Relaxed structures: F-43m CdS(110) on C2/c Ba2ZnO3(010)

3 cells of CdS(110) on 1 of Ba2ZnO3(010), with [001] along [100]; the film is strained by +3.1% and −3.2% in the plane and +0.3% along its normal. The learned potential PET-MAD placed the film on the substrate, for up to three pairs of terminations. DFT then relaxed up to 6 Å on each side of the interface, with the rest of the substrate held and the rest of the film rigid, and the same atoms of each slab alone.

The interface (32 Ba, 33 Cd, 48 O, 33 S and 16 Zn atoms), relaxed in r2SCAN+rVV10:
162
Lattice="5.8028 0 0 0.759 12.5339 0 0 0 60.48" pbc="T T F"
Ba 4.804 8.129 7.849
Ba 2.134 10.672 7.848
O 1.474 7.99 8.167
O 5.465 10.808 8.167
Ba 4.388 0.98 8.806
Ba 1.785 5.284 8.808
O 1.618 0.32 9.012
O 4.557 5.946 9.011
O 5.987 3.131 9.248
O 3.471 9.397 9.973
Zn 1.495 1.993 10.06
O 3.088 3.132 10.092
Zn 4.681 4.274 10.059
Zn 1.825 8.302 10.072
Zn 5.116 10.499 10.073
O 1.907 6.648 11.119
O 5.025 12.152 11.12
O 0.571 9.403 11.184
Ba 4.738 7.176 11.312
Ba 2.203 11.625 11.312
O 1.235 1.633 12.039
O 4.941 4.633 12.038
Ba 4.396 1.945 12.365
Ba 1.786 4.323 12.366
Ba 1.842 8.181 13.431
Ba 5.099 10.62 13.431
O 4.442 7.933 13.817
O 2.5 10.868 13.817
O 4.507 0.431 14.638
Ba 1.459 0.943 14.579
Ba 4.723 5.324 14.579
O 1.676 5.836 14.638
O 3.091 3.134 14.679
Zn 4.733 8.314 15.733
O 0.569 9.4 15.723
Zn 2.209 10.487 15.733
Zn 4.353 2.047 15.779
O 0.19 3.134 15.789
Zn 1.829 4.22 15.779
O 3.471 9.4 16.833
O 4.886 6.698 16.874
Ba 1.839 7.21 16.933
Ba 5.103 11.591 16.933
O 2.055 12.103 16.874
O 4.062 1.666 17.695
O 2.12 4.601 17.695
Ba 1.462 1.914 18.081
Ba 4.72 4.353 18.081
Ba 4.743 8.181 19.095
Ba 2.198 10.62 19.095
O 1.54 7.933 19.482
O 5.401 10.868 19.482
Ba 4.361 0.943 20.244
Ba 1.822 5.324 20.244
O 1.605 0.431 20.302
O 0.19 3.134 20.343
O 4.577 5.836 20.302
Zn 1.452 2.047 21.443
Zn 4.731 4.22 21.443
Zn 1.831 8.314 21.397
O 3.471 9.4 21.387
Zn 5.11 10.487 21.397
O 3.091 3.134 21.453
O 1.985 6.698 22.538
O 0.569 9.4 22.497
O 4.957 12.103 22.538
Ba 4.74 7.21 22.597
Ba 2.201 11.591 22.597
O 1.161 1.666 23.359
O 5.022 4.601 23.359
Ba 4.364 1.914 23.745
Ba 1.818 4.353 23.745
Ba 1.859 8.21 24.82
Ba 5.075 10.593 24.807
O 4.504 7.912 25.119
O 2.447 10.893 25.124
Ba 1.472 0.894 25.876
Ba 4.707 5.375 25.864
O 1.717 5.85 25.988
O 3.099 3.084 26.089
O 4.434 0.37 26.151
O 6.329 9.485 27.046
Zn 4.384 2.014 27.147
Zn 1.824 4.247 27.097
Zn 4.762 8.29 27.087
Zn 2.169 10.55 27.115
O 5.971 3.113 27.27
O 3.425 9.357 27.965
O 4.99 6.648 28.106
O 2.241 12.238 28.12
Ba 1.818 7.256 28.438
Ba 5.018 11.465 28.406
O 2.223 4.574 28.951
O 4.126 1.674 29.323
Ba 1.482 1.902 29.323
Ba 4.694 4.506 29.257
Cd 4.4 1.359 31.441
S 0.741 11.72 31.521
S 0.503 7.554 31.675
S 5.939 3.385 31.972
Cd 5.26 9.747 32.206
Cd 5.107 5.627 32.599
S 3.021 1.203 33.654
Cd 2.022 11.902 33.678
Cd 1.902 7.682 33.797
S 3.397 9.714 33.846
Cd 1.696 3.304 33.909
S 3.099 5.466 34.008
Cd 4.335 1.325 35.856
S 5.931 3.334 35.927
S 6.196 7.584 35.88
Cd 4.872 9.757 35.933
S 6.479 11.731 35.856
Cd 4.692 5.54 36.011
S 2.901 1.274 37.979
Cd 1.583 3.438 37.98
S 3.154 5.452 37.979
Cd 1.836 7.616 37.98
S 3.407 9.63 37.979
Cd 2.089 11.794 37.98
Cd 4.358 1.349 40.059
S 5.929 3.363 40.058
Cd 4.611 5.527 40.059
S 6.182 7.541 40.058
Cd 4.864 9.705 40.059
S 6.435 11.719 40.058
S 2.901 1.274 42.137
Cd 1.583 3.438 42.137
S 3.154 5.452 42.137
Cd 1.836 7.616 42.137
S 3.407 9.63 42.137
Cd 2.089 11.794 42.137
Cd 4.358 1.349 44.216
S 5.929 3.363 44.215
Cd 4.611 5.527 44.216
S 6.182 7.541 44.215
Cd 4.864 9.705 44.216
S 6.435 11.719 44.215
S 2.901 1.274 46.294
Cd 1.583 3.438 46.295
S 3.154 5.452 46.294
Cd 1.836 7.616 46.295
S 3.407 9.63 46.294
Cd 2.089 11.794 46.295
Cd 4.403 1.379 48.315
Cd 4.656 5.557 48.315
Cd 4.909 9.735 48.315
S 5.967 3.387 48.399
S 6.22 7.565 48.399
S 6.473 11.743 48.399
S 2.919 1.305 50.385
S 3.172 5.483 50.385
S 3.425 9.661 50.385
Cd 1.611 3.464 50.544
Cd 1.864 7.642 50.544
Cd 2.117 11.82 50.544
Cd 4.799 1.446 52.014
Cd 5.052 5.623 52.014
Cd 5.305 9.802 52.014
S 0.249 3.455 52.651
S 0.502 7.633 52.651
S 0.755 11.811 52.651

The strained slab of F-43m CdS(110) alone (33 Cd and 33 S atoms), relaxed in r2SCAN+rVV10:
66
Lattice="5.8028 0 0 0.759 12.5339 0 0 0 34.56" pbc="T T F"
S 0.214 3.454 6.766
S 0.466 7.632 6.766
S 0.719 11.809 6.766
Cd 4.763 1.444 7.402
Cd 5.015 5.622 7.403
Cd 5.268 9.8 7.403
Cd 1.574 3.463 8.873
Cd 1.827 7.64 8.872
Cd 2.08 11.819 8.873
S 2.882 1.304 9.031
S 3.135 5.481 9.031
S 3.388 9.66 9.031
S 5.93 3.385 11.019
S 6.184 7.563 11.019
S 6.437 11.741 11.018
Cd 4.366 1.378 11.101
Cd 4.62 5.556 11.101
Cd 4.873 9.734 11.101
S 2.864 1.272 13.122
Cd 1.546 3.437 13.123
S 3.117 5.45 13.122
Cd 1.799 7.615 13.123
S 3.37 9.628 13.122
Cd 2.052 11.793 13.123
Cd 4.321 1.348 15.202
S 5.892 3.361 15.201
Cd 4.574 5.526 15.202
S 6.145 7.539 15.201
Cd 4.827 9.704 15.202
S 6.398 11.717 15.201
S 2.864 1.272 17.28
Cd 1.546 3.437 17.281
S 3.117 5.45 17.28
Cd 1.799 7.615 17.281
S 3.37 9.628 17.28
Cd 2.052 11.793 17.281
Cd 4.321 1.348 19.36
S 5.892 3.361 19.359
Cd 4.574 5.526 19.36
S 6.145 7.539 19.359
Cd 4.827 9.704 19.36
S 6.398 11.717 19.359
S 2.864 1.272 21.438
Cd 1.546 3.437 21.439
S 3.117 5.45 21.438
Cd 1.799 7.615 21.439
S 3.37 9.628 21.438
Cd 2.052 11.793 21.439
Cd 4.366 1.378 23.459
S 5.93 3.385 23.543
Cd 4.619 5.556 23.459
S 6.183 7.563 23.543
Cd 4.872 9.734 23.459
S 6.436 11.741 23.543
S 2.882 1.304 25.529
S 3.135 5.481 25.529
S 3.388 9.659 25.529
Cd 1.574 3.462 25.688
Cd 1.827 7.64 25.688
Cd 2.08 11.818 25.688
Cd 4.762 1.444 27.157
Cd 5.015 5.622 27.157
Cd 5.268 9.8 27.157
S 0.212 3.454 27.794
S 0.465 7.632 27.794
S 0.718 11.81 27.794
